Relaxed surfaces of GdCuGa2 (Cmcm)

Miller indices refer to the conventional cell with roughly a = 4.2 Å, b = 10.2 Å, c = 6.5 Å. A slab's termination, or an adsorbate's site, needn't be the most stable one. Unless it was free, the lattice is the bulk crystal's, which may come from another functional.

A (010) slab (6 Cu, 12 Ga and 6 Gd atoms, net moment 44 μB), relaxed in r2SCAN:
24
Lattice="4.3367 0 0 0 6.5257 0 0 0 29.5927" pbc="T T F"
Cu 0 4.894 8.019
Ga 2.168 3.627 8.372
Ga 2.168 6.162 8.372
Gd 0 1.631 8.768
Gd 0 4.894 10.707
Ga 2.168 0.374 11.003
Ga 2.168 2.889 11.003
Cu 0 1.631 11.793
Cu 2.168 4.894 12.765
Ga 0 3.611 13.518
Ga 0 6.177 13.518
Gd 2.168 1.631 13.9
Gd 2.168 4.894 15.693
Ga 0 0.348 16.075
Ga 0 2.914 16.075
Cu 2.168 1.631 16.827
Cu 0 4.894 17.8
Ga 2.168 3.637 18.589
Ga 2.168 6.151 18.589
Gd 0 1.631 18.886
Gd 0 4.894 20.825
Ga 2.168 0.364 21.221
Ga 2.168 2.899 21.221
Cu 0 1.631 21.573

A (010) slab (6 Cu, 12 Ga and 6 Gd atoms, net moment 44.2 μB), relaxed in r2SCAN:
24
Lattice="4.3367 0 0 0 6.5257 0 0 0 28.7183" pbc="T T F"
Gd 0 4.894 7.698
Ga 2.168 0.369 8.115
Ga 2.168 2.894 8.115
Cu 0 1.631 8.776
Cu 2.168 4.894 9.865
Ga 0 3.6 10.489
Ga 0 6.188 10.489
Gd 2.168 1.631 11.006
Gd 2.168 4.894 12.751
Ga 0 0.359 13.092
Ga 0 2.904 13.092
Cu 2.168 1.631 13.924
Cu 0 4.894 14.794
Ga 2.168 3.622 15.627
Ga 2.168 6.167 15.627
Gd 0 1.631 15.968
Gd 0 4.894 17.713
Ga 2.168 0.337 18.23
Ga 2.168 2.926 18.23
Cu 0 1.631 18.854
Cu 2.168 4.894 19.942
Ga 0 3.632 20.603
Ga 0 6.157 20.603
Gd 2.168 1.631 21.02

A (010) slab with Cu3Gd beyond the crystal's formula (14 Cu, 22 Ga and 12 Gd atoms, net moment 88.5 μB), relaxed in r2SCAN:
48
Lattice="6.5257 0 0 0 8.6734 0 0 0 28.7183" pbc="T T F"
Gd 4.822 0.035 7.743
Gd 4.816 4.3 7.743
Ga 2.656 2.167 8
Ga 2.842 6.506 8.065
Ga 0.316 6.502 8.171
Cu 0.259 2.169 8.601
Cu 1.66 4.371 8.804
Cu 1.657 8.638 8.8
Cu 4.698 2.168 9.832
Cu 4.864 6.504 9.868
Ga 6.208 0.033 10.444
Ga 6.208 4.303 10.443
Ga 3.619 4.364 10.548
Ga 3.619 8.644 10.543
Gd 1.697 2.168 11.007
Gd 1.646 6.505 11.027
Gd 4.93 2.171 12.732
Gd 4.928 6.502 12.763
Ga 0.378 0.005 13.067
Ga 0.381 4.331 13.074
Ga 2.923 4.338 13.125
Ga 2.924 8.671 13.118
Cu 1.617 2.173 13.923
Cu 1.609 6.5 13.937
Cu 4.917 0.005 14.782
Cu 4.909 4.332 14.795
Ga 3.603 2.167 15.594
Ga 6.145 2.174 15.645
Ga 3.602 6.507 15.601
Ga 6.148 6.5 15.651
Gd 1.597 0.003 15.956
Gd 1.596 4.334 15.986
Gd 4.88 0 17.691
Gd 4.829 4.337 17.712
Ga 2.906 2.141 18.17
Ga 2.907 6.534 18.175
Ga 0.318 2.202 18.275
Ga 0.318 6.472 18.275
Cu 1.662 0.001 18.85
Cu 1.828 4.337 18.886
Cu 4.866 2.134 19.915
Cu 4.869 6.54 19.918
Cu 6.267 4.336 20.117
Ga 6.21 0.003 20.548
Ga 3.87 4.338 20.718
Ga 3.683 8.672 20.653
Gd 1.71 2.205 20.976
Gd 1.704 6.47 20.975

A (010) slab with Ga6Gd2 beyond the crystal's formula (10 Cu, 26 Ga and 12 Gd atoms, net moment 86.5 μB), relaxed in r2SCAN:
48
Lattice="6.5257 0 0 0 8.6734 0 0 0 29.5927" pbc="T T F"
Ga 4.894 4.337 7.835
Cu 4.894 0 8.005
Ga 3.605 2.136 8.401
Ga 6.184 2.136 8.401
Ga 3.605 6.537 8.401
Ga 6.184 6.537 8.401
Gd 1.631 0 8.744
Gd 1.631 4.337 8.692
Gd 4.894 0 10.684
Gd 4.894 4.337 10.79
Ga 0.369 2.175 11.012
Ga 2.894 2.175 11.012
Ga 0.369 6.498 11.012
Ga 2.894 6.498 11.012
Cu 1.631 0 11.778
Cu 1.631 4.337 11.78
Cu 4.894 2.151 12.782
Cu 4.894 6.522 12.782
Ga 3.613 0 13.515
Ga 6.175 0 13.515
Ga 3.605 4.337 13.531
Ga 6.183 4.337 13.531
Gd 1.631 2.161 13.89
Gd 1.631 6.512 13.89
Gd 4.894 2.161 15.703
Gd 4.894 6.512 15.703
Ga 0.35 0 16.078
Ga 2.912 0 16.078
Ga 0.342 4.337 16.062
Ga 2.92 4.337 16.062
Cu 1.631 2.151 16.811
Cu 1.631 6.522 16.811
Cu 4.894 0 17.815
Cu 4.894 4.337 17.813
Ga 3.632 2.175 18.58
Ga 6.156 2.175 18.58
Ga 3.632 6.498 18.58
Ga 6.156 6.498 18.58
Gd 1.631 4.337 18.803
Gd 1.631 0 18.909
Gd 4.894 0 20.848
Gd 4.894 4.337 20.901
Ga 0.342 2.136 21.192
Ga 2.921 2.136 21.192
Ga 0.342 6.537 21.192
Ga 2.921 6.537 21.192
Cu 1.631 0 21.588
Ga 1.631 4.337 21.758
